Relaxed surfaces of ErNiP (P63/mmc)

Miller indices refer to the conventional cell with roughly a = 3.9 Å, c = 15.2 Å. A slab's termination, or an adsorbate's site, needn't be the most stable one. Unless it was free, the lattice is the bulk crystal's, which may come from another functional.

A (10-14) slab (12 Er, 12 Ni and 12 P atoms), relaxed in RPBE:
36
Lattice="3.9124 0 0 0 20.5131 0 0 0 21.2997" pbc="T T F"
Ni 0 18.87 7.746
Ni 1.956 3.54 7.776
P 1.956 13.812 7.803
P 0 8.756 7.89
Er 0 15.831 8.109
Er 1.956 0.56 8.158
Er 0 5.841 8.334
Er 1.956 10.816 8.264
P 1.956 18.108 8.303
P 0 2.872 8.388
Ni 0 12.985 8.514
Ni 1.956 7.908 8.603
Ni 0 1.368 10.085
Ni 1.956 16.782 10.137
P 1.956 6.452 10.333
P 0 11.613 10.324
Er 0 18.925 10.516
Er 1.956 3.541 10.65
Er 1.956 13.797 10.65
Er 0 8.669 10.784
P 1.956 0.63 10.967
P 0 15.981 10.975
Ni 0 5.713 11.215
Ni 1.956 10.812 11.163
Ni 1.956 19.687 12.696
Ni 0 14.61 12.786
P 0 4.209 12.912
Er 0 1.241 12.965
P 1.956 9.486 12.996
Er 1.956 16.779 13.036
Er 1.956 6.521 13.142
Er 0 11.764 13.191
P 0 18.839 13.41
Ni 1.956 3.542 13.524
P 1.956 13.783 13.496
Ni 0 8.724 13.553

A (10-14) slab with N added as an adsorbate (24 Er, 1 N, 24 Ni and 24 P atoms), relaxed in RPBE with the first 40 atoms held:
73
Lattice="7.8248 0 0 0 20.5131 0 0 0 21.2997" pbc="T T F"
Ni 1.956 3.54 6.526
Ni 5.869 3.54 6.526
Ni 0 18.87 6.496
Ni 3.912 18.87 6.496
P 0 8.756 6.64
P 3.912 8.756 6.64
P 1.956 13.812 6.553
P 5.869 13.812 6.553
Er 1.956 0.56 6.908
Er 5.869 0.56 6.908
Er 0 15.831 6.859
Er 3.912 15.831 6.859
Er 1.956 10.816 7.014
Er 5.869 10.816 7.014
P 0 2.872 7.138
P 3.912 2.872 7.138
Er 0 5.841 7.084
Er 3.912 5.841 7.084
P 1.956 18.108 7.053
P 5.869 18.108 7.053
Ni 0 12.985 7.264
Ni 3.912 12.985 7.264
Ni 1.956 7.908 7.353
Ni 5.869 7.908 7.353
Ni 0 1.368 8.835
Ni 3.912 1.368 8.835
Ni 1.956 16.782 8.887
Ni 5.869 16.782 8.887
P 1.956 6.452 9.083
P 5.869 6.452 9.083
P 0 11.613 9.074
P 3.912 11.613 9.074
Er 0 18.925 9.266
Er 3.912 18.925 9.266
Er 1.956 3.541 9.4
Er 5.869 3.541 9.4
Er 1.956 13.797 9.4
Er 5.869 13.797 9.4
Er 0 8.669 9.534
Er 3.912 8.669 9.534
P 1.958 0.611 9.708
P 5.867 0.611 9.708
P 0 15.981 9.717
P 3.913 15.984 9.72
Ni 0 5.667 9.927
Ni 1.964 10.84 9.879
Ni 5.861 10.84 9.878
Ni 3.913 5.718 9.974
Ni 1.958 19.666 11.443
Ni 5.867 19.666 11.443
P 0 4.04 11.508
Ni 0 14.617 11.54
Ni 3.913 14.626 11.539
Er 0 1.196 11.715
Er 3.912 1.239 11.707
P 3.912 4.193 11.653
P 1.927 9.573 11.713
P 5.897 9.572 11.713
Er 1.954 16.772 11.789
Er 5.871 16.772 11.789
Er 0 11.754 11.935
Er 3.912 11.804 11.944
Er 1.843 6.508 12.068
Er 5.981 6.509 12.068
Ni 1.956 3.5 12.237
Ni 5.869 3.5 12.237
P 0 18.824 12.161
P 3.912 18.836 12.162
Ni 3.912 8.817 12.261
P 1.954 13.812 12.255
P 5.87 13.812 12.255
Ni 0 8.776 12.436
N 0 7.034 12.96

A (10-14) slab with N added as an adsorbate (24 Er, 1 N, 24 Ni and 24 P atoms), relaxed in RPBE with the first 40 atoms held:
73
Lattice="7.8248 0 0 0 20.5131 0 0 0 21.2997" pbc="T T F"
Ni 1.956 3.54 6.526
Ni 5.869 3.54 6.526
Ni 0 18.87 6.496
Ni 3.912 18.87 6.496
P 0 8.756 6.64
P 3.912 8.756 6.64
P 1.956 13.812 6.553
P 5.869 13.812 6.553
Er 1.956 0.56 6.908
Er 5.869 0.56 6.908
Er 0 15.831 6.859
Er 3.912 15.831 6.859
Er 1.956 10.816 7.014
Er 5.869 10.816 7.014
P 0 2.872 7.138
P 3.912 2.872 7.138
Er 0 5.841 7.084
Er 3.912 5.841 7.084
P 1.956 18.108 7.053
P 5.869 18.108 7.053
Ni 0 12.985 7.264
Ni 3.912 12.985 7.264
Ni 1.956 7.908 7.353
Ni 5.869 7.908 7.353
Ni 0 1.368 8.835
Ni 3.912 1.368 8.835
Ni 1.956 16.782 8.887
Ni 5.869 16.782 8.887
P 1.956 6.452 9.083
P 5.869 6.452 9.083
P 0 11.613 9.074
P 3.912 11.613 9.074
Er 0 18.925 9.266
Er 3.912 18.925 9.266
Er 1.956 3.541 9.4
Er 5.869 3.541 9.4
Er 1.956 13.797 9.4
Er 5.869 13.797 9.4
Er 0 8.669 9.534
Er 3.912 8.669 9.534
P 1.956 0.567 9.657
P 5.869 0.602 9.698
P 0.004 15.987 9.722
P 3.908 15.987 9.722
Ni 1.956 10.804 9.912
Ni 5.869 10.814 9.909
Ni 3.919 5.718 9.959
Ni 7.819 5.718 9.959
Ni 5.869 19.634 11.428
Ni 0.004 14.62 11.534
Ni 3.908 14.62 11.534
P 0.068 4.279 11.704
P 3.844 4.279 11.704
P 1.956 9.461 11.743
Ni 1.956 19.954 11.657
P 5.869 9.501 11.758
Er 5.869 16.769 11.778
Er 1.956 16.862 11.753
Er 4.006 1.305 11.852
Er 7.731 1.305 11.852
Er 1.956 6.446 11.909
Er 5.869 6.552 11.893
Er 0.002 11.77 11.938
Er 3.91 11.77 11.938
P 0 18.837 12.123
P 3.912 18.837 12.123
Ni 1.956 3.239 12.212
Ni 5.869 3.653 12.217
P 1.956 13.794 12.242
P 5.869 13.787 12.238
Ni 3.916 8.739 12.3
Ni 7.821 8.739 12.3
N 1.956 1.362 12.53
